Relaxed point defects in InSc3O10Ba6S4Cu4 (Amm2)

Each is one defect in a periodic cell, named by the atoms that it adds and removes. Nearby atoms may have rearranged, and its site needn't be the most stable one. Unless it was free, the lattice is the bulk crystal's, which may come from another functional.

One interstitial Ba atom (Ba25Cu16In4O40S16Sc12, charge +2), loosely relaxed in r2SCAN:
113
Lattice="0 -11.7375 0 -11.7375 0 0 -5.8687 2.9344 -13.6536" pbc="T T T"
In -5.86 -8.759 -11.684
Sc -14.665 -5.809 -11.737
Sc -8.794 -5.806 -11.721
In -5.84 -2.896 -11.657
Sc -14.644 0.052 -11.724
Sc -8.786 0.059 -11.706
In -11.736 -8.751 -11.588
In -11.704 -2.874 -11.632
O -13.244 -7.256 -11.458
O -7.358 -7.272 -11.399
O -16.137 -7.246 -11.434
O -10.232 -7.249 -11.366
O -16.103 -4.38 -11.368
O -13.213 -4.361 -11.411
O -10.222 -4.368 -11.375
O -7.326 -4.393 -11.393
O -16.073 -1.416 -11.425
O -13.192 -1.383 -11.361
O -10.221 -1.377 -11.354
O -7.323 -1.388 -11.444
O -16.12 1.474 -11.45
O -13.228 1.489 -11.396
O -7.344 1.502 -11.379
O -10.227 1.496 -11.311
Ba -8.731 -8.714 -9.781
Ba -8.722 -2.873 -9.761
Ba -5.798 0.022 -9.751
Ba -14.79 -8.763 -9.737
Ba -11.756 -5.815 -9.745
Ba -5.861 -5.841 -9.705
Ba -14.663 -2.876 -9.716
Ba -11.766 0.047 -9.687
S -12.107 -8.643 -8.428
S -14.739 -5.925 -8.184
S -5.814 -2.855 -8.179
S -8.567 -0.149 -8.185
S -8.663 -5.818 -8.136
S -11.646 -2.806 -8.131
S -14.692 0.009 -8.138
S -5.943 -8.736 -8.014
Cu -13.418 -10.13 -6.955
Cu -9.704 -3.976 -7.001
Cu -6.888 1.174 -7.029
Cu -13.284 -7.309 -6.86
Cu -4.953 -4.455 -6.885
Cu -13.302 -1.503 -6.852
Cu -4.316 -10.232 -6.847
Ba -10.128 -9.861 -6.843
Cu -4.417 -7.312 -6.803
Cu -12.004 -4.487 -6.811
Cu -14.355 -4.292 -6.837
Cu -7.134 -1.475 -6.813
Cu -10.161 -1.404 -6.836
Cu -4.403 -1.421 -6.809
Cu -7.46 -7.338 -6.682
Cu -10.171 -6.43 -6.712
Cu -7.329 -4.325 -6.746
S -11.821 -0.092 -5.612
S -2.943 -8.751 -5.536
S -5.887 -5.878 -5.468
S -8.663 -2.765 -5.455
S -11.834 -6.064 -5.37
S -2.951 -2.739 -5.409
S -5.772 0.01 -5.445
S -8.567 -8.509 -4.976
Ba -5.763 -8.762 -3.956
Ba -2.948 -5.821 -3.964
Ba -11.706 -2.869 -3.977
Ba -2.892 0.083 -3.988
Ba -11.745 -8.776 -3.9
Ba -8.749 -5.716 -3.887
Ba -5.818 -2.868 -3.944
Ba -8.703 0.071 -3.938
O -10.23 -10.214 -2.314
O -1.438 -10.211 -2.274
O -10.257 -7.26 -2.26
O -4.356 -7.27 -2.27
O -1.442 -7.288 -2.305
O -10.254 -4.31 -2.258
O -4.354 -4.333 -2.29
O -1.448 -4.342 -2.315
O -10.224 -1.399 -2.335
O -7.303 -1.389 -2.282
O -4.352 -1.399 -2.289
O -1.423 -1.415 -2.309
O -7.279 -10.203 -2.218
O -4.346 -10.218 -2.248
O -7.288 -7.24 -2.181
O -7.289 -4.306 -2.237
Sc -8.756 -8.713 -2.061
Sc -2.909 -8.741 -1.991
Sc -11.717 -5.804 -2.012
Sc -5.827 -5.796 -1.982
Sc -2.898 -2.866 -2.017
Sc -8.769 -2.849 -1.997
Sc -11.696 0.05 -2.021
Sc -5.82 0.062 -1.977
O -11.713 -11.696 -0.087
Ba -2.915 -11.676 -0.081
O -8.816 -8.728 -0.051
Ba -5.872 -8.743 -0.062
O -11.73 -5.824 -0.072
Ba -2.908 -5.8 -0.058
Ba -8.76 -11.651 -0.049
O -5.804 -11.714 -0.027
Ba -11.694 -8.749 -0.047
O -2.912 -8.733 -0.026
Ba -8.768 -5.82 -0.048
O -5.791 -5.774 -0.042
Ba -11.707 -2.885 -0.048
O -8.771 -2.863 -0.034
Ba -5.839 -2.87 -0.037
O -2.919 -2.857 -0.03

One interstitial Ba atom (Ba25Cu16In4O40S16Sc12, charge +1, atomic moments summing to 0.5 μB), loosely relaxed in r2SCAN:
113
Lattice="0 -11.7375 0 -11.7375 0 0 -5.8687 2.9344 -13.6536" pbc="T T T"
In -5.887 -8.751 -11.69
Sc -14.682 -5.797 -11.738
Sc -8.815 -5.795 -11.692
Sc -14.682 0.054 -11.737
Sc -8.811 0.05 -11.693
In -11.764 -8.736 -11.567
In -11.729 -2.865 -11.607
In -5.877 -2.888 -11.645
O -16.156 -7.241 -11.468
O -13.262 -7.235 -11.46
O -16.157 1.478 -11.471
O -13.266 1.499 -11.452
O -7.378 -7.268 -11.402
O -16.13 -4.37 -11.399
O -13.233 -4.354 -11.405
O -16.113 -1.406 -11.431
O -13.229 -1.374 -11.402
O -7.367 -1.401 -11.408
O -7.37 1.504 -11.401
O -10.254 -7.235 -11.345
O -10.245 -4.361 -11.327
O -7.361 -4.379 -11.346
O -10.243 -1.378 -11.341
O -10.247 1.504 -11.337
Ba -14.822 -8.757 -9.752
Ba -8.752 -8.714 -9.767
Ba -11.791 -5.802 -9.684
Ba -5.848 -5.841 -9.707
Ba -14.696 -2.872 -9.703
Ba -8.777 -2.878 -9.663
Ba -5.838 0.025 -9.744
Ba -11.802 0.065 -9.707
S -12.139 -8.689 -8.508
S -14.735 -5.886 -8.187
S -11.832 -2.65 -8.201
S -8.577 -0.103 -8.153
S -14.747 0.058 -8.2
S -5.895 -8.771 -8.067
S -8.542 -5.961 -8.077
S -5.758 -2.859 -8.15
Cu -6.927 1.228 -6.993
Cu -13.408 -10.247 -6.873
Cu -13.382 -7.479 -6.885
Cu -4.498 -4.63 -6.9
Cu -13.406 -1.412 -6.864
Ba -10.156 -9.828 -6.841
Cu -4.428 -7.357 -6.797
Cu -10.216 -6.453 -6.798
Cu -13.875 -4.293 -6.843
Cu -11.523 -4.306 -6.849
Cu -6.863 -4.335 -6.842
Cu -9.204 -4.224 -6.788
Cu -10.267 -1.533 -6.838
Cu -7.068 -1.449 -6.799
Cu -4.391 -1.353 -6.823
Cu -4.34 1.459 -6.816
Cu -7.334 -7.547 -6.686
S -11.979 -6.052 -5.594
S -11.902 -0.03 -5.583
S -2.98 -8.792 -5.53
S -5.842 -5.875 -5.463
S -2.996 -2.792 -5.475
S -8.662 -2.616 -5.465
S -5.773 0.051 -5.425
S -8.54 -8.564 -4.95
Ba -2.96 -5.821 -3.975
Ba -11.738 -2.86 -4.012
Ba -5.827 -2.863 -3.964
Ba -2.928 0.066 -3.96
Ba -5.757 -8.754 -3.92
Ba -11.772 -8.716 -3.912
Ba -8.765 -5.727 -3.942
Ba -8.725 0.09 -3.943
O -10.257 -10.192 -2.314
O -1.454 -10.194 -2.276
O -1.457 -7.275 -2.299
O -10.268 -7.238 -2.281
O -10.277 -4.309 -2.313
O -7.314 -4.308 -2.263
O -4.372 -4.331 -2.288
O -1.462 -4.337 -2.329
O -10.252 -1.39 -2.343
O -7.322 -1.385 -2.264
O -4.378 -1.408 -2.261
O -1.447 -1.415 -2.297
O -7.294 -10.2 -2.182
O -4.357 -10.216 -2.206
O -4.365 -7.261 -2.241
O -7.301 -7.232 -2.179
Sc -8.77 -8.701 -2.067
Sc -2.918 -8.734 -1.967
Sc -11.733 -5.791 -2.008
Sc -5.845 -5.789 -1.978
Sc -2.918 -2.872 -2.009
Sc -8.795 -2.848 -2.021
Sc -11.718 0.063 -2.036
Sc -5.84 0.062 -1.955
O -11.739 -11.684 -0.097
Ba -2.945 -11.681 -0.052
O -8.835 -8.706 -0.054
O -11.758 -5.805 -0.068
Ba -8.788 -5.812 -0.05
Ba -11.731 -2.871 -0.065
O -8.824 -2.878 -0.054
O -5.815 -11.702 -0.01
Ba -8.778 -11.644 -0.04
Ba -11.703 -8.74 -0.05
Ba -5.896 -8.739 -0.025
O -2.919 -8.712 -0.001
O -5.808 -5.767 -0.03
Ba -2.936 -5.792 -0.032
Ba -5.871 -2.857 -0.025
O -2.934 -2.877 -0.022

One interstitial Cu atom (Ba24Cu17In4O40S16Sc12, charge +1), loosely relaxed in r2SCAN:
113
Lattice="0 -11.7375 0 -11.7375 0 0 -5.8687 2.9344 -13.6536" pbc="T T T"
Sc -14.676 -5.873 -11.71
Sc -8.807 -5.862 -11.685
Sc -14.686 0.001 -11.702
Sc -8.82 0 -11.697
In -11.741 -8.806 -11.627
In -5.873 -8.802 -11.632
In -11.748 -2.943 -11.611
In -5.888 -2.934 -11.642
O -16.114 -7.316 -11.398
O -13.235 -7.32 -11.378
O -10.25 -7.311 -11.362
O -7.357 -7.306 -11.386
O -16.129 -4.43 -11.415
O -13.242 -4.435 -11.397
O -7.371 -4.419 -11.359
O -13.256 -1.456 -11.405
O -16.14 -1.438 -11.411
O -10.259 -1.445 -11.366
O -7.375 -1.441 -11.384
O -16.124 1.444 -11.388
O -13.24 1.442 -11.381
O -10.257 1.44 -11.363
O -7.368 1.442 -11.4
O -10.252 -4.427 -11.337
Ba -14.697 -8.806 -9.655
Ba -8.776 -8.812 -9.691
Ba -11.781 -5.872 -9.676
Ba -5.841 -5.871 -9.666
Ba -14.728 -2.943 -9.676
Ba -8.791 -2.91 -9.659
Ba -11.782 -0.03 -9.699
Ba -5.872 0.009 -9.664
S -8.625 -5.874 -8.165
S -11.954 -2.934 -8.242
S -11.814 -8.812 -8.106
S -5.839 -8.807 -8.121
S -14.704 -5.87 -8.124
S -5.87 -2.9 -8.108
S -14.701 -0.002 -8.144
S -8.756 0.099 -8.137
Cu -10.631 1.185 -7.004
Cu -10.403 -3.464 -6.859
Cu -7.246 -10.255 -6.811
Cu -10.131 -8.228 -6.812
Cu -7.274 -7.382 -6.842
Cu -13.343 -7.336 -6.812
Cu -4.402 -7.328 -6.826
Cu -10.283 -5.851 -6.823
Cu -13.278 -4.369 -6.807
Cu -7.224 -4.382 -6.849
Cu -4.409 -4.406 -6.82
Cu -13.326 -1.481 -6.847
Cu -4.393 -1.457 -6.821
Cu -7.263 -1.381 -6.82
Cu -13.31 1.373 -6.814
Cu -4.415 1.446 -6.837
Cu -9.958 -1.122 -6.665
S -2.941 -8.84 -5.559
S -8.732 -2.904 -5.562
S -11.936 -5.867 -5.485
S -5.85 -5.868 -5.547
S -2.973 -2.933 -5.541
S -11.797 -0.095 -5.535
S -5.845 0.002 -5.531
S -8.609 -8.81 -5.418
Ba -11.758 -8.827 -4.001
Ba -5.828 -8.799 -3.99
Ba -8.769 -5.866 -3.986
Ba -2.972 -5.869 -3.991
Ba -11.775 -2.93 -3.973
Ba -5.857 -2.936 -4.004
Ba -8.77 0.028 -3.961
Ba -2.942 -0.012 -3.994
O -10.265 -10.268 -2.31
O -7.32 -10.259 -2.278
O -4.386 -10.274 -2.275
O -1.466 -10.276 -2.297
O -10.267 -7.34 -2.336
O -7.331 -7.332 -2.283
O -4.394 -7.34 -2.268
O -1.468 -7.348 -2.316
O -10.272 -4.401 -2.321
O -7.341 -4.395 -2.297
O -4.409 -4.397 -2.285
O -1.482 -4.408 -2.288
O -10.268 -1.472 -2.315
O -7.338 -1.473 -2.3
O -4.402 -1.474 -2.293
O -1.474 -1.473 -2.284
Sc -8.797 -8.797 -2.028
Sc -2.921 -8.807 -2
Sc -11.74 -5.879 -2.027
Sc -5.872 -5.868 -2.003
Sc -8.811 -2.935 -2.012
Sc -2.942 -2.94 -2.008
Sc -11.732 -0.005 -2.015
Sc -5.863 -0.004 -2.009
O -11.749 -5.885 -0.074
O -11.734 -0.004 -0.066
O -5.869 -0.012 -0.057
Ba -11.732 -8.807 -0.037
O -8.81 -8.803 -0.039
Ba -5.866 -8.809 -0.047
O -2.925 -8.792 -0.016
Ba -8.812 -5.869 -0.026
O -5.867 -5.87 -0.05
Ba -2.946 -5.869 -0.039
Ba -11.745 -2.941 -0.026
O -8.815 -2.927 -0.032
Ba -5.875 -2.94 -0.046
O -2.951 -2.935 -0.024
Ba -8.805 0.002 -0.029
Ba -2.939 0.002 -0.043

One interstitial Sc atom (Ba24Cu16In4O40S16Sc13, charge +3), loosely relaxed in r2SCAN:
113
Lattice="0 -11.7375 0 -11.7375 0 0 -5.8687 2.9344 -13.6536" pbc="T T T"
O -11.812 -2.949 -13.65
Ba -14.686 -8.804 -13.586
Ba -8.819 -8.801 -13.629
Ba -11.736 -5.902 -13.555
O -8.856 -5.884 -13.628
Ba -5.907 -5.904 -13.58
O -14.689 -5.788 -13.608
Ba -8.816 -2.926 -13.595
Ba -11.722 0.029 -13.608
Ba -5.897 0.023 -13.632
Ba -14.614 -2.98 -12.916
Sc -14.678 0.023 -11.663
Sc -8.801 0.035 -11.674
In -11.734 -8.801 -11.568
In -5.891 -8.805 -11.578
Sc -14.674 -5.925 -11.57
Sc -8.815 -5.874 -11.637
In -5.865 -2.93 -11.602
In -11.692 -2.939 -11.511
O -7.331 -1.425 -11.47
O -16.13 -7.322 -11.377
O -13.231 -7.322 -11.354
O -7.342 -4.413 -11.441
O -10.23 -1.43 -11.398
O -16.122 1.428 -11.421
O -13.236 1.429 -11.424
O -10.251 1.45 -11.371
O -10.262 -7.295 -11.317
O -7.364 -7.296 -11.338
O -16.088 -4.406 -11.255
O -10.231 -4.419 -11.318
O -16.074 -1.476 -11.279
O -13.24 -1.473 -11.278
O -7.37 1.456 -11.342
O -13.227 -4.422 -11.236
Ba -8.742 -2.877 -9.688
Ba -14.69 -8.843 -9.625
Ba -8.817 -8.788 -9.584
Ba -5.883 -5.855 -9.599
Ba -11.745 -0.012 -9.634
Ba -5.86 -0.003 -9.64
Ba -11.716 -5.866 -9.517
Ba -14.675 -2.914 -9.365
S -11.84 -8.907 -8.238
S -5.816 -8.87 -8.193
S -14.712 -5.921 -8.164
S -11.782 -2.89 -8.076
S -5.827 -2.846 -8.118
S -14.682 0.024 -8.08
S -8.797 0.006 -8.148
S -8.765 -5.733 -8.018
Cu -10.06 -3.953 -7.099
Cu -7.21 -4.211 -6.971
Cu -7.098 -7.566 -6.863
Cu -10.264 -1.344 -6.854
Cu -7.281 1.411 -6.858
Cu -13.221 -10.265 -6.805
Cu -13.374 -7.409 -6.786
Cu -4.389 -7.385 -6.813
Cu -13.345 -4.511 -6.752
Cu -4.386 -4.469 -6.788
Cu -7.33 -1.4 -6.84
Cu -13.208 -1.348 -6.804
Cu -4.445 -1.346 -6.773
Cu -10.347 1.376 -6.842
Cu -4.42 1.438 -6.801
Cu -10.713 -7.717 -6.72
S -8.842 -8.828 -5.733
S -11.876 -5.969 -5.631
S -5.865 -5.887 -5.627
S -2.962 -2.933 -5.608
S -2.983 -8.842 -5.526
S -8.767 -2.822 -5.528
S -11.753 0.015 -5.52
S -5.899 0.025 -5.511
Ba -8.895 -5.872 -4.915
Ba -11.772 -2.936 -4.087
Ba -11.8 -8.842 -3.965
Ba -5.893 -8.807 -3.992
Ba -2.973 -5.887 -3.996
Ba -5.868 -2.931 -4.031
Ba -8.824 0.034 -4.016
Ba -2.962 -0.002 -3.993
O -10.195 -7.262 -2.461
O -10.204 -4.483 -2.53
O -7.434 -4.489 -2.391
O -4.43 -10.263 -2.278
O -7.363 -10.239 -2.254
O -4.445 -7.347 -2.255
O -7.452 -7.247 -2.349
O -4.438 -4.397 -2.256
O -1.464 -4.401 -2.268
O -10.297 -1.491 -2.279
O -7.352 -1.482 -2.27
O -4.424 -1.475 -2.281
O -1.477 -1.487 -2.313
O -1.502 -10.278 -2.245
O -10.297 -10.244 -2.238
O -1.476 -7.351 -2.216
Sc -2.971 -8.831 -1.953
Sc -11.844 -5.876 -2.022
Sc -5.804 -5.872 -1.955
Sc -8.853 -5.846 -2.029
Sc -2.948 -2.913 -1.99
Sc -8.819 -2.837 -2.027
Sc -11.779 -0.015 -1.979
Sc -5.868 0.002 -1.98
Sc -8.824 -8.885 -1.941
O -11.518 -5.863 -0.081
O -5.877 -11.724 -0.026
O -8.829 -3.064 -0.034
O -2.945 -2.902 -0.014
O -0.028 -0.017 -0.029

One interstitial Sc atom (Ba24Cu16In4O40S16Sc13, charge +2, atomic moments summing to 0.7 μB), loosely relaxed in r2SCAN:
113
Lattice="0 -11.7375 0 -11.7375 0 0 -5.8687 2.9344 -13.6536" pbc="T T T"
Ba -8.842 -8.773 -13.598
O -8.856 -5.867 -13.607
O -11.59 -2.929 -13.587
Ba -8.744 -2.921 -13.598
O -14.745 -0.049 -13.648
Ba -11.731 0.012 -13.599
Ba -5.9 0.023 -13.598
Ba -14.691 2.909 -13.555
O -14.733 -5.926 -13.548
Ba -11.741 -5.885 -13.516
Ba -5.905 -5.893 -13.54
Ba -14.625 -2.971 -13.105
Sc -8.814 0.06 -11.666
In -5.903 -8.795 -11.556
Sc -8.824 -5.847 -11.596
In -5.845 -2.919 -11.6
Sc -14.685 0.013 -11.647
In -11.746 -8.799 -11.542
Sc -14.681 -5.917 -11.541
O -7.338 -4.39 -11.464
In -11.695 -2.934 -11.491
O -7.321 -1.395 -11.496
O -10.231 -1.4 -11.354
O -16.137 1.434 -11.401
O -13.245 1.428 -11.408
O -16.147 -7.323 -11.331
O -13.238 -7.326 -11.317
O -10.267 -7.286 -11.31
O -7.373 -7.283 -11.328
O -16.109 -4.422 -11.292
O -13.212 -4.44 -11.306
O -10.232 -4.405 -11.271
O -16.09 -1.454 -11.297
O -13.226 -1.455 -11.343
O -10.25 1.472 -11.349
O -7.388 1.478 -11.317
Ba -8.706 -2.813 -9.736
Ba -14.715 -8.842 -9.626
Ba -8.823 -8.758 -9.552
Ba -5.889 -5.849 -9.592
Ba -11.752 -0.022 -9.634
Ba -5.873 0.012 -9.645
Ba -11.736 -5.856 -9.508
Ba -14.684 -2.924 -9.512
S -11.869 -8.952 -8.341
S -8.777 -5.557 -8.257
S -5.815 -8.888 -8.215
S -14.73 -5.901 -8.193
S -5.795 -2.81 -8.163
S -8.786 0.032 -8.171
S -11.88 -2.886 -8.107
S -14.696 0.03 -8.094
Cu -10.046 -3.722 -7.249
Cu -7.128 -4.189 -7.008
Cu -13.217 -10.219 -6.804
Cu -13.517 -7.476 -6.791
Cu -4.383 -7.344 -6.791
Cu -4.364 -4.487 -6.788
Cu -13.327 -4.404 -6.798
Cu -13.288 -1.381 -6.811
Cu -7.243 -1.384 -6.824
Cu -4.415 -1.352 -6.788
Cu -10.218 -1.232 -6.788
Cu -10.348 1.358 -6.827
Cu -7.291 1.364 -6.818
Cu -4.48 1.411 -6.787
Cu -10.91 -7.856 -6.715
Cu -6.983 -7.734 -6.706
S -8.887 -8.817 -5.785
S -12.044 -6.059 -5.713
S -5.937 -5.889 -5.675
S -3 -2.944 -5.574
S -8.744 -2.767 -5.616
S -3.043 -8.886 -5.521
S -11.79 0.004 -5.547
S -5.9 0.02 -5.476
Ba -9.144 -5.789 -5.33
Ba -11.763 -2.932 -4.067
Ba -2.952 -5.891 -3.972
Ba -5.884 -2.973 -3.984
Ba -8.828 0.014 -3.969
Ba -2.969 -0.003 -3.973
Ba -11.788 -8.858 -3.905
Ba -5.91 -8.792 -3.902
O -10.141 -4.508 -2.6
Sc -8.651 -5.948 -2.505
O -10.16 -7.333 -2.387
O -7.373 -10.28 -2.26
O -4.385 -7.346 -2.284
O -4.376 -4.406 -2.272
O -1.41 -4.398 -2.27
O -10.305 -1.522 -2.281
O -7.365 -1.507 -2.272
O -4.425 -1.485 -2.279
O -1.474 -1.485 -2.331
O -10.295 -10.285 -2.23
O -4.431 -10.268 -2.244
O -1.5 -10.288 -2.228
O -1.432 -7.35 -2.204
O -7.319 -4.461 -2.153
O -7.314 -7.36 -1.993
Sc -11.739 -5.873 -2.003
Sc -8.828 -2.899 -1.972
Sc -2.929 -2.915 -1.982
Sc -11.775 -0.031 -1.951
Sc -5.881 -0.016 -1.956
Sc -8.826 -8.912 -1.855
Sc -2.955 -8.826 -1.929
Sc -5.733 -5.876 -1.856
O -11.565 -5.834 -0.063
O -2.945 -2.875 -0.005
O -5.889 -0.001 -0.005
O -0.042 -0.026 -0.005

One interstitial In atom (Ba24Cu16In5O40S16Sc12, charge +3), relaxed in r2SCAN:
113
Lattice="0 -11.7375 0 -11.7375 0 0 -5.8687 2.9344 -13.6536" pbc="T T T"
Ba -14.688 -8.784 -13.63
Ba -11.785 -5.857 -13.65
Ba -5.957 -5.932 -13.633
Ba -14.628 -2.857 -13.635
Sc -8.851 -5.878 -11.678
Sc -14.72 -5.841 -11.688
In -5.847 -2.965 -11.731
Sc -14.663 0.033 -11.704
Sc -8.797 0.003 -11.734
In -11.742 -8.789 -11.632
In -5.878 -8.813 -11.615
In -11.73 -2.927 -11.636
O -7.369 -4.439 -11.454
O -16.099 -1.451 -11.5
O -7.332 -1.467 -11.542
O -16.147 -7.299 -11.403
O -13.255 -7.289 -11.439
O -7.388 -7.321 -11.41
O -13.247 -4.404 -11.422
O -13.22 -1.431 -11.447
O -10.232 -1.441 -11.418
O -10.241 1.448 -11.415
O -7.36 1.429 -11.39
O -16.104 1.455 -11.375
O -13.223 1.468 -11.357
O -10.278 -7.307 -11.29
O -16.133 -4.419 -11.301
O -10.266 -4.425 -11.33
Ba -8.757 -2.891 -9.757
Ba -5.841 -0.054 -9.761
Ba -8.782 -8.853 -9.69
Ba -14.69 -8.786 -9.666
Ba -5.89 -5.853 -9.68
Ba -11.817 -5.814 -9.706
Ba -14.68 -2.905 -9.685
Ba -11.739 -0.03 -9.721
S -5.837 -8.852 -8.218
S -14.736 -5.808 -8.212
S -5.849 -2.9 -8.178
S -14.681 -0.034 -8.195
S -8.772 -0.039 -8.187
S -11.773 -8.863 -8.11
S -8.843 -5.786 -8.071
S -11.765 -2.938 -8.107
Cu -9.994 -3.981 -7.05
Cu -10.426 1.147 -6.965
Cu -7.017 1.167 -7.024
Cu -6.986 -7.32 -6.883
Cu -4.431 -7.28 -6.869
Cu -13.304 -4.344 -6.851
Cu -4.382 -4.332 -6.866
Cu -13.269 -1.467 -6.861
Cu -10.296 -1.418 -6.884
Cu -7.252 -1.444 -6.881
Cu -4.385 1.345 -6.878
In -10.385 -7.269 -6.827
Cu -13.588 -7.186 -6.774
Cu -7.216 -4.162 -6.792
Cu -4.388 -1.477 -6.842
Cu -13.35 1.323 -6.828
S -8.585 -8.988 -6.107
S -3.04 -8.837 -5.66
S -11.949 -5.863 -5.565
S -5.877 -5.781 -5.615
S -2.947 -2.931 -5.568
S -8.753 -2.791 -5.552
S -11.81 -0.026 -5.565
S -5.817 -0.043 -5.523
Cu -9.465 -8.174 -4.422
Ba -12.111 -8.964 -3.996
Ba -5.892 -8.785 -4.013
Ba -3.011 -5.865 -3.979
Ba -8.654 -5.534 -4.008
Ba -11.741 -2.911 -4.036
Ba -5.83 -2.889 -3.981
Ba -8.827 0.037 -4.014
Ba -2.974 -0.033 -3.987
O -10.233 -7.396 -2.891
O -4.455 -10.251 -2.357
O -10.273 -1.446 -2.351
O -10.334 -10.22 -2.325
O -7.388 -10.217 -2.279
O -1.498 -7.378 -2.283
O -7.402 -7.282 -2.328
O -4.442 -7.345 -2.332
O -10.241 -4.398 -2.31
O -4.389 -4.402 -2.302
O -1.435 -4.446 -2.307
O -4.401 -1.46 -2.271
O -1.457 -1.497 -2.341
O -7.354 -1.416 -2.345
O -1.565 -10.32 -2.195
O -7.298 -4.321 -2.228
Sc -11.721 -5.903 -2.119
Sc -8.82 -8.803 -1.962
Sc -3.026 -8.816 -1.961
Sc -5.872 -5.864 -1.999
Sc -8.8 -2.854 -1.994
Sc -2.92 -2.941 -2.027
Sc -11.746 -0.019 -2.001
Sc -5.891 0.023 -2.011
O -11.58 -6.046 -0.176
O -5.875 -11.706 -0.066
O -5.825 -5.903 -0.064
Ba -2.919 -5.869 -0.056
Ba -11.729 -2.958 -0.064
O -2.928 -2.92 -0.058
O -11.721 -0.058 -0.057
O -3.068 -8.813 0.001
O -8.939 -8.687 -0.021
Ba -5.851 -2.915 -0.049
O -8.802 -2.83 -0.03
Ba -2.948 -0.023 -0.043

One interstitial In atom (Ba24Cu16In5O40S16Sc12, charge +1), loosely relaxed in r2SCAN:
113
Lattice="0 -11.7375 0 -11.7375 0 0 -5.8687 2.9344 -13.6536" pbc="T T T"
Ba -14.653 -8.804 -13.626
Ba -8.82 -8.805 -13.625
Ba -11.738 -5.895 -13.632
Ba -5.866 -5.871 -13.58
Ba -14.672 -2.941 -13.633
Ba -8.799 -2.939 -13.632
Ba -5.869 -0.003 -13.641
In -11.737 -8.808 -11.666
Sc -14.673 -5.863 -11.677
Sc -8.801 -5.863 -11.674
Sc -14.679 -0.013 -11.692
Sc -8.796 -0.012 -11.693
In -5.868 -8.811 -11.591
In -11.736 -2.937 -11.605
In -5.867 -2.932 -11.583
O -13.255 -7.291 -11.52
O -10.22 -7.29 -11.512
O -13.257 1.412 -11.531
O -10.218 1.413 -11.526
O -16.129 -7.306 -11.367
O -7.346 -7.307 -11.364
O -13.233 -4.416 -11.359
O -10.239 -4.415 -11.353
O -13.238 -1.461 -11.368
O -10.237 -1.459 -11.368
O -16.125 1.429 -11.358
O -7.35 1.431 -11.359
O -16.123 -4.422 -11.348
O -7.349 -4.422 -11.349
O -16.12 -1.452 -11.334
O -7.355 -1.452 -11.341
Ba -14.729 -8.811 -9.68
Ba -8.753 -8.81 -9.678
Ba -11.737 -5.815 -9.676
Ba -11.738 -0.057 -9.692
Ba -5.869 -5.859 -9.633
Ba -14.679 -2.935 -9.638
Ba -8.795 -2.935 -9.638
Ba -5.869 -0.012 -9.636
S -11.745 -8.811 -9.156
S -14.728 -5.817 -8.174
S -8.745 -5.819 -8.159
S -14.722 -0.057 -8.151
S -8.752 -0.057 -8.166
S -5.869 -8.808 -8.099
S -11.739 -2.936 -8.102
S -5.871 -2.933 -8.083
In -11.724 -8.807 -6.818
Cu -7.264 -7.315 -6.794
Cu -4.484 -7.308 -6.785
Cu -7.331 -4.369 -6.799
Cu -4.41 -4.373 -6.806
Cu -13.231 -4.321 -6.788
Cu -10.265 -4.314 -6.801
Cu -13.214 -1.531 -6.798
Cu -10.261 -1.534 -6.787
Cu -7.33 -1.479 -6.805
Cu -4.423 -1.49 -6.797
Cu -7.262 1.446 -6.777
Cu -4.493 1.443 -6.798
Cu -13.597 -6.938 -6.594
Cu -9.886 -6.924 -6.579
Cu -13.605 1.088 -6.581
Cu -9.861 1.071 -6.579
S -2.987 -8.799 -5.561
S -11.742 -5.818 -5.558
S -8.742 -8.801 -5.547
S -5.869 -5.849 -5.544
S -8.794 -2.934 -5.537
S -2.946 -2.932 -5.537
S -11.736 -0.053 -5.548
S -5.869 -0.019 -5.525
Ba -5.865 -8.797 -3.961
Ba -11.736 -2.935 -3.968
Ba -5.868 -2.945 -3.984
Ba -8.769 -5.844 -3.912
Ba -2.962 -5.846 -3.912
Ba -8.783 -0.032 -3.899
Ba -2.95 -0.029 -3.907
Ba -11.737 -8.808 -3.759
O -7.335 -10.266 -2.275
O -4.395 -10.266 -2.281
O -10.252 -7.321 -2.25
O -7.332 -7.338 -2.275
O -4.399 -7.339 -2.276
O -10.269 -4.403 -2.297
O -7.331 -4.401 -2.273
O -4.401 -4.401 -2.279
O -1.462 -4.403 -2.292
O -10.271 -1.481 -2.273
O -7.336 -1.485 -2.276
O -4.397 -1.485 -2.283
O -1.464 -1.479 -2.278
O -10.255 -10.284 -2.232
O -1.48 -10.284 -2.23
O -1.48 -7.322 -2.246
Sc -8.786 -8.8 -1.965
Sc -2.946 -8.801 -1.961
Sc -11.734 -5.852 -1.965
Sc -5.865 -5.873 -1.972
Sc -8.809 -2.946 -1.983
Sc -2.925 -2.945 -1.986
Sc -11.737 -0.023 -1.953
Sc -5.864 -0.004 -2.012
O -5.861 -0.003 -0.089
O -8.829 -8.759 -0.004
O -2.91 -8.762 -0.001
O -5.864 -5.877 -0.032
O -11.732 -5.849 -0.021
O -8.854 -2.988 -0.019
O -2.888 -2.983 -0.021
Ba -5.867 -2.918 -0.003
O -11.736 -0.026 -0.017
